Relaxed crystal structures

LiHf2Re (Fm-3m), relaxed in r2SCAN:
{"group": "Fm-3m", "cell": {"a": 6.544}, "sites": [["Li", "4a", 0, 0, 0], ["Hf", "8c", 0.25, 0.25, 0.25], ["Re", "4b", 0.5, 0.5, 0.5]]}

HfMoB2 (Amm2), relaxed in r2SCAN:
{"group": "Amm2", "cell": {"a": 3.162, "b": 3.264, "c": 8.839}, "sites": [["Hf", "2a", 0, 0, 0.16], ["Mo", "2b", 0.5, 0, 0.8701], ["B", "2a", 0, 0, 0.4502], ["B", "2b", 0.5, 0, 0.5593]]}

Hf2MoB2 (Cmmm), relaxed in r2SCAN:
{"group": "Cmmm", "cell": {"a": 3.202, "b": 12.23, "c": 3.413}, "sites": [["Mo", "2a", 0, 0, 0], ["B", "4i", 0, 0.2105, 0], ["Hf", "4j", 0, 0.364, 0.5]]}

HfWB2 (Amm2), relaxed in r2SCAN:
{"group": "Amm2", "cell": {"a": 3.157, "b": 3.267, "c": 8.822}, "sites": [["Hf", "2a", 0, 0, 0.16], ["W", "2b", 0.5, 0, 0.8704], ["B", "2a", 0, 0, 0.4502], ["B", "2b", 0.5, 0, 0.5613]]}

HfOsBe2 (Fm-3m), relaxed in r2SCAN:
{"group": "Fm-3m", "cell": {"a": 5.856}, "sites": [["Hf", "4a", 0, 0, 0], ["Be", "8c", 0.25, 0.25, 0.25], ["Os", "4b", 0.5, 0.5, 0.5]]}

HfOsBe2 (P4/mmm), relaxed in r2SCAN:
{"group": "P4/mmm", "cell": {"a": 3.033, "c": 5.571}, "sites": [["Hf", "1a", 0, 0, 0], ["Os", "1b", 0, 0, 0.5], ["Be", "2h", 0.5, 0.5, 0.3092]]}

Hf2BeSiTe (P-6m2), relaxed in r2SCAN:
{"group": "P-6m2", "cell": {"a": 3.719, "c": 7.41}, "sites": [["Hf", "2g", 0, 0, 0.2283], ["Be", "1c", "1/3", "2/3", 0], ["Si", "1e", "2/3", "1/3", 0], ["Te", "1d", "1/3", "2/3", 0.5]]}

HfReBeB (Amm2), relaxed in r2SCAN:
{"group": "Amm2", "cell": {"a": 3.278, "b": 3.221, "c": 8.847}, "sites": [["Hf", "2a", 0, 0, 0.161], ["Re", "2b", 0.5, 0, 0.8679], ["Be", "2a", 0, 0, 0.4439], ["B", "2b", 0.5, 0, 0.5625]]}

HfTcBeB (Amm2), relaxed in r2SCAN:
{"group": "Amm2", "cell": {"a": 3.283, "b": 3.203, "c": 8.906}, "sites": [["Hf", "2a", 0, 0, 0.161], ["Tc", "2b", 0.5, 0, 0.8679], ["Be", "2a", 0, 0, 0.4433], ["B", "2b", 0.5, 0, 0.5602]]}

HfOsBe2 (Amm2), relaxed in r2SCAN:
{"group": "Amm2", "cell": {"a": 3.332, "b": 3.173, "c": 9.303}, "sites": [["Hf", "2a", 0, 0, 0.17], ["Os", "2b", 0.5, 0, 0.8617], ["Be", "2a", 0, 0, 0.4418], ["Be", "2b", 0.5, 0, 0.5616]]}

HfCrB2 (Amm2), relaxed in r2SCAN:
{"group": "Amm2", "cell": {"a": 3.073, "b": 3.14, "c": 8.7}, "sites": [["Hf", "2a", 0, 0, 0.16], ["Cr", "2b", 0.5, 0, 0.872], ["B", "2a", 0, 0, 0.4435], ["B", "2b", 0.5, 0, 0.5458]]}

HfTiSi2 (Amm2), relaxed in LDA:
{"group": "Amm2", "cell": {"a": 3.62, "b": 3.561, "c": 9.485}, "sites": [["Hf", "2a", 0, 0, 0.15], ["Ti", "2b", 0.5, 0, 0.8595], ["Si", "2a", 0, 0, 0.422], ["Si", "2b", 0.5, 0, 0.5844]]}

HfMoBeSi (Amm2), relaxed in LDA:
{"group": "Amm2", "cell": {"a": 3.518, "b": 3.39, "c": 9.184}, "sites": [["Hf", "2a", 0, 0, 0.165], ["Mo", "2b", 0.5, 0, 0.8594], ["Be", "2a", 0, 0, 0.4327], ["Si", "2b", 0.5, 0, 0.5684]]}
